Relaxed crystal structures

PtV2Te3 (C2/m), relaxed in r2SCAN+rVV10:
{"group": "C2/m", "cell": {"a": 16.831, "b": 4.487, "c": 9.116, "beta": 119.4}, "sites": [["Pt", "4i", 0.2151, 0, 0.2977], ["V", "4i", 0.1803, 0, 0.5647], ["V", "4i", 0.353, 0, 0.6324], ["Te", "4i", 0.042, 0, 0.2346], ["Te", "4i", 0.3159, 0, 0.8987], ["Te", "4i", 0.3905, 0, 0.3695]]}

PtV2Te3 (R-3c), relaxed in r2SCAN+rVV10:
{"group": "R-3c", "cell": {"a": 7.251, "c": 17.507}, "sites": [["Pt", "6b", 0, 0, 0], ["V", "12c", 0, 0, 0.1693], ["Te", "18e", 0.3404, 0, 0.25]]}

PtV2Te3 (P21/m), relaxed in r2SCAN+rVV10:
{"group": "P2_1/m", "cell": {"a": 7.341, "b": 3.915, "c": 9.853, "beta": 108.31}, "sites": [["V", "2e", 0.8294, 0.25, 0.3111], ["Pt", "2e", 0.6001, 0.75, 0.0994], ["V", "2e", 0.7842, 0.25, 0.9853], ["Te", "2e", 0.4237, 0.25, 0.2125], ["Te", "2e", 0.9883, 0.75, 0.1804], ["Te", "2e", 0.2058, 0.25, 0.5028]]}

PtV2Te3 (Pmmn), relaxed in r2SCAN+rVV10:
{"group": "Pmmn", "origin": 1, "cell": {"a": 12.078, "b": 4.214, "c": 6.193}, "sites": [["Pt", "2a", 0, 0, 0.031], ["V", "4f", 0.3444, 0, -0.0035], ["Te", "2b", 0, 0.5, 0.302], ["Te", "4f", 0.1679, 0, 0.7399]]}

PtV2Te3 (R-3m), relaxed in r2SCAN+rVV10:
{"group": "R-3m", "cell": {"a": 4.076, "c": 57.118}, "sites": [["Pt", "6c", 0, 0, 0.346], ["V", "6c", 0, 0, 0.3966], ["V", "6c", 0, 0, 0.4499], ["Te", "6c", 0, 0, 0.0343], ["Te", "6c", 0, 0, 0.7547], ["Te", "6c", 0, 0, 0.1402]]}

PtV2Te3 (P3m1), relaxed in r2SCAN+rVV10:
{"group": "P3m1", "cell": {"a": 4.051, "c": 9.943}, "sites": [["Te", "1a", 0, 0, 0], ["V", "1b", "1/3", "2/3", 0.1405], ["Te", "1c", "2/3", "1/3", 0.3039], ["V", "1b", "1/3", "2/3", 0.4673], ["Pt", "1a", 0, 0, 0.5529], ["Te", "1c", "2/3", "1/3", 0.6865]]}

PtV2Te3 (Cm), relaxed in r2SCAN+rVV10:
{"group": "Cm", "cell": {"a": 6.915, "b": 4.094, "c": 124.543, "beta": 90.2}, "sites": [["Pt", "2a", 0, 0, 0], ["Pt", "2a", 0.0013, 0, 0.945], ["Pt", "2a", 0.0087, 0, 0.9038], ["Pt", "2a", 0.0366, 0, 0.7445], ["Pt", "2a", 0.0425, 0, 0.7033], ["Pt", "2a", 0.3365, 0, 0.0115], ["Pt", "2a", 0.3444, 0, 0.8922], ["Pt", "2a", 0.3518, 0, 0.8505], ["Pt", "2a", 0.3589, 0, 0.8089], ["Pt", "2a", 0.3777, 0, 0.6917], ["Pt", "2a", 0.6657, 0, 0.9565], ["Pt", "2a", 0.6947, 0, 0.7973], ["Pt", "2a", 0.7008, 0, 0.7561], ["V", "2a", 0.3377, 0, 0.0348], ["V", "2a", 0.3392, 0, 0.0598], ["V", "2a", 0.3406, 0, 0.0852], ["V", "2a", 0.342, 0, 0.1105], ["V", "2a", 0.3436, 0, 0.1359], ["V", "2a", 0.3451, 0, 0.1613], ["V", "2a", 0.3467, 0, 0.1867], ["V", "2a", 0.3483, 0, 0.212], ["V", "2a", 0.35, 0, 0.2374], ["V", "2a", 0.3516, 0, 0.2628], ["V", "2a", 0.3532, 0, 0.2882], ["V", "2a", 0.3548, 0, 0.3136], ["V", "2a", 0.3565, 0, 0.3389], ["V", "2a", 0.3581, 0, 0.3643], ["V", "2a", 0.3597, 0, 0.3897], ["V", "2a", 0.3613, 0, 0.4151], ["V", "2a", 0.363, 0, 0.4405], ["V", "2a", 0.3646, 0, 0.4658], ["V", "2a", 0.3662, 0, 0.4912], ["V", "2a", 0.3679, 0, 0.5166], ["V", "2a", 0.3695, 0, 0.542], ["V", "2a", 0.3711, 0, 0.5673], ["V", "2a", 0.3727, 0, 0.5927], ["V", "2a", 0.3745, 0, 0.6181], ["V", "2a", 0.3761, 0, 0.6435], ["V", "2a", 0.3781, 0, 0.6684], ["Te", "2a", 0.0002, 0, 0.0472], ["Te", "2a", 0.0037, 0, 0.0979], ["Te", "2a", 0.0068, 0, 0.1486], ["Te", "2a", 0.01, 0, 0.1994], ["Te", "2a", 0.0132, 0, 0.2501], ["Te", "2a", 0.0165, 0, 0.3009], ["Te", "2a", 0.0165, 0, 0.8615], ["Te", "2a", 0.0197, 0, 0.3516], ["Te", "2a", 0.0221, 0, 0.8184], ["Te", "2a", 0.023, 0, 0.4024], ["Te", "2a", 0.0263, 0, 0.4531], ["Te", "2a", 0.0295, 0, 0.5039], ["Te", "2a", 0.0317, 0, 0.7878], ["Te", "2a", 0.0328, 0, 0.5547], ["Te", "2a", 0.036, 0, 0.6054], ["Te", "2a", 0.0387, 0, 0.6561], ["Te", "2a", 0.3287, 0, 0.9662], ["Te", "2a", 0.3385, 0, 0.9355], ["Te", "2a", 0.3637, 0, 0.7656], ["Te", "2a", 0.3737, 0, 0.7349], ["Te", "2a", 0.6619, 0, 0.9905], ["Te", "2a", 0.6717, 0, 0.9133], ["Te", "2a", 0.6747, 0, 0.0219], ["Te", "2a", 0.6773, 0, 0.0725], ["Te", "2a", 0.6803, 0, 0.1232], ["Te", "2a", 0.6812, 0, 0.8827], ["Te", "2a", 0.6834, 0, 0.174], ["Te", "2a", 0.6867, 0, 0.2247], ["Te", "2a", 0.6871, 0, 0.8396], ["Te", "2a", 0.6899, 0, 0.2755], ["Te", "2a", 0.6932, 0, 0.3263], ["Te", "2a", 0.6964, 0, 0.377], ["Te", "2a", 0.6997, 0, 0.4278], ["Te", "2a", 0.7029, 0, 0.4785], ["Te", "2a", 0.7062, 0, 0.5293], ["Te", "2a", 0.7057, 0, 0.7128], ["Te", "2a", 0.7094, 0, 0.58], ["Te", "2a", 0.7127, 0, 0.6308], ["Te", "2a", 0.7153, 0, 0.6814]]}

PtV2Te3 (P3m1), relaxed in r2SCAN+rVV10:
{"group": "P3m1", "cell": {"a": 4.149, "c": 117.936}, "sites": [["Te", "1b", "1/3", "2/3", 0], ["V", "1a", 0, 0, 0.0128], ["Te", "1c", "2/3", "1/3", 0.0252], ["V", "1a", 0, 0, 0.0379], ["Te", "1b", "1/3", "2/3", 0.0506], ["V", "1a", 0, 0, 0.0633], ["Te", "1c", "2/3", "1/3", 0.076], ["V", "1a", 0, 0, 0.0887], ["Te", "1b", "1/3", "2/3", 0.1015], ["V", "1a", 0, 0, 0.1142], ["Te", "1c", "2/3", "1/3", 0.1269], ["V", "1a", 0, 0, 0.1396], ["Te", "1b", "1/3", "2/3", 0.1523], ["V", "1a", 0, 0, 0.165], ["Te", "1c", "2/3", "1/3", 0.1778], ["V", "1a", 0, 0, 0.1905], ["Te", "1b", "1/3", "2/3", 0.2032], ["V", "1a", 0, 0, 0.2159], ["Te", "1c", "2/3", "1/3", 0.2286], ["V", "1a", 0, 0, 0.2413], ["Te", "1b", "1/3", "2/3", 0.2541], ["V", "1a", 0, 0, 0.2668], ["Te", "1c", "2/3", "1/3", 0.2795], ["V", "1a", 0, 0, 0.2922], ["Te", "1b", "1/3", "2/3", 0.3049], ["V", "1a", 0, 0, 0.3176], ["Te", "1c", "2/3", "1/3", 0.3303], ["V", "1a", 0, 0, 0.3431], ["Te", "1b", "1/3", "2/3", 0.3558], ["V", "1a", 0, 0, 0.3685], ["Te", "1c", "2/3", "1/3", 0.3812], ["V", "1a", 0, 0, 0.3939], ["Te", "1b", "1/3", "2/3", 0.4066], ["V", "1a", 0, 0, 0.4194], ["Te", "1c", "2/3", "1/3", 0.4321], ["V", "1a", 0, 0, 0.4448], ["Te", "1b", "1/3", "2/3", 0.4575], ["V", "1a", 0, 0, 0.4702], ["Te", "1c", "2/3", "1/3", 0.4829], ["V", "1a", 0, 0, 0.4956], ["Te", "1b", "1/3", "2/3", 0.5083], ["V", "1a", 0, 0, 0.521], ["Te", "1c", "2/3", "1/3", 0.5337], ["V", "1a", 0, 0, 0.5461], ["Te", "1b", "1/3", "2/3", 0.5592], ["Pt", "1a", 0, 0, 0.5707], ["V", "1c", "2/3", "1/3", 0.5811], ["V", "1a", 0, 0, 0.5922], ["Pt", "1b", "1/3", "2/3", 0.5939], ["Pt", "1c", "2/3", "1/3", 0.6049], ["Pt", "1a", 0, 0, 0.6158], ["V", "1b", "1/3", "2/3", 0.617], ["V", "1c", "2/3", "1/3", 0.6294], ["Pt", "1b", "1/3", "2/3", 0.6382], ["Te", "1a", 0, 0, 0.6487], ["Te", "1c", "2/3", "1/3", 0.6734], ["Pt", "1a", 0, 0, 0.6847], ["Te", "1b", "1/3", "2/3", 0.6957], ["Te", "1c", "2/3", "1/3", 0.7169], ["Pt", "1a", 0, 0, 0.728], ["Te", "1b", "1/3", "2/3", 0.7391], ["Te", "1c", "2/3", "1/3", 0.7602], ["Pt", "1a", 0, 0, 0.7713], ["Te", "1b", "1/3", "2/3", 0.7825], ["Te", "1c", "2/3", "1/3", 0.8036], ["Pt", "1a", 0, 0, 0.8147], ["Te", "1b", "1/3", "2/3", 0.8258], ["Te", "1c", "2/3", "1/3", 0.8469], ["Pt", "1a", 0, 0, 0.858], ["Te", "1b", "1/3", "2/3", 0.8692], ["Te", "1c", "2/3", "1/3", 0.8902], ["Pt", "1a", 0, 0, 0.9013], ["Te", "1b", "1/3", "2/3", 0.9125], ["Te", "1c", "2/3", "1/3", 0.9335], ["Pt", "1a", 0, 0, 0.9446], ["Te", "1b", "1/3", "2/3", 0.9558], ["Te", "1c", "2/3", "1/3", 0.9763], ["Pt", "1a", 0, 0, 0.9872]]}
